Relaxed crystal structures

NdAuGa3 (I4mm), relaxed in r2SCAN:
{"group": "I4mm", "cell": {"a": 4.303, "c": 10.76}, "sites": [["Nd", "2a", 0, 0, 0], ["Au", "2a", 0, 0, 0.3624], ["Ga", "2a", 0, 0, 0.5932], ["Ga", "4b", 0, 0.5, 0.2346]]}

SrCdGa3 (I-4m2), relaxed in r2SCAN:
{"group": "I-4m2", "cell": {"a": 4.437, "c": 11.227}, "sites": [["Sr", "2a", 0, 0, 0], ["Cd", "2c", 0, 0.5, 0.25], ["Ga", "2d", 0, 0.5, 0.75], ["Ga", "4e", 0, 0, 0.3883]]}

Sr2Ga3 (Cmcm), relaxed in r2SCAN:
{"group": "Cmcm", "cell": {"a": 4.779, "b": 26.887, "c": 4.341}, "sites": [["Sr", "4c", 0, 0.0689, 0.25], ["Sr", "4c", 0, 0.799, 0.25], ["Ga", "4c", 0, 0.3842, 0.25], ["Ga", "4c", 0, 0.4771, 0.25], ["Ga", "4c", 0, 0.665, 0.25]]}

LiSr2Ga7 (P-4m2), relaxed in r2SCAN:
{"group": "P-4m2", "cell": {"a": 4.362, "c": 10.96}, "sites": [["Li", "1a", 0, 0, 0], ["Sr", "2g", 0, 0.5, 0.2526], ["Ga", "1b", 0.5, 0.5, 0], ["Ga", "1c", 0.5, 0.5, 0.5], ["Ga", "1d", 0, 0, 0.5], ["Ga", "2g", 0, 0.5, 0.6359], ["Ga", "2g", 0, 0.5, 0.8679]]}

LiSr2Ga7 (C222), relaxed in r2SCAN:
{"group": "C222", "cell": {"a": 6.165, "b": 10.908, "c": 6.168}, "sites": [["Li", "2a", 0, 0, 0], ["Ga", "2b", 0, 0.5, 0], ["Ga", "2c", 0.5, 0, 0.5], ["Ga", "2d", 0, 0, 0.5], ["Sr", "4k", 0.25, 0.25, 0.2519], ["Ga", "8l", 0.2492, 0.1334, 0.7481]]}

NaSr2Ga7 (C222), relaxed in r2SCAN:
{"group": "C222", "cell": {"a": 6.358, "b": 10.826, "c": 6.4}, "sites": [["Na", "2a", 0, 0, 0], ["Ga", "2b", 0, 0.5, 0], ["Ga", "2c", 0.5, 0, 0.5], ["Ga", "2d", 0, 0, 0.5], ["Sr", "4k", 0.25, 0.25, 0.2546], ["Ga", "8l", 0.262, 0.1339, 0.7356]]}

Ca2Ga3 (Fdd2), relaxed in r2SCAN:
{"group": "Fdd2", "cell": {"a": 10.069, "b": 15.081, "c": 6.004}, "sites": [["Ca", "16b", 0.0804, 0.1979, 0], ["Ga", "8a", 0, 0, 0.2116], ["Ga", "16b", 0.0751, 0.1238, 0.5115]]}

Ca2Ga3 (Immm), relaxed in r2SCAN:
{"group": "Immm", "cell": {"a": 4.191, "b": 5.796, "c": 9.454}, "sites": [["Ca", "4i", 0, 0, 0.2913], ["Ga", "2b", 0, 0.5, 0.5], ["Ga", "4g", 0, 0.2733, 0]]}

Ca2AuGa7 (P4mm), relaxed in r2SCAN:
{"group": "P4mm", "cell": {"a": 4.2, "c": 11.185}, "sites": [["Ca", "1a", 0, 0, 0], ["Ca", "1b", 0.5, 0.5, 0.505], ["Au", "1a", 0, 0, 0.6141], ["Ga", "1a", 0, 0, 0.3898], ["Ga", "1b", 0.5, 0.5, 0.1136], ["Ga", "1b", 0.5, 0.5, 0.8929], ["Ga", "2c", 0.5, 0, 0.2507], ["Ga", "2c", 0.5, 0, 0.7555]]}

Ca2Ga3 (Cmcm), relaxed in r2SCAN:
{"group": "Cmcm", "cell": {"a": 4.408, "b": 25.954, "c": 4.238}, "sites": [["Ca", "4c", 0, 0.0711, 0.25], ["Ca", "4c", 0, 0.7967, 0.25], ["Ga", "4c", 0, 0.3821, 0.25], ["Ga", "4c", 0, 0.4763, 0.25], ["Ga", "4c", 0, 0.6697, 0.25]]}
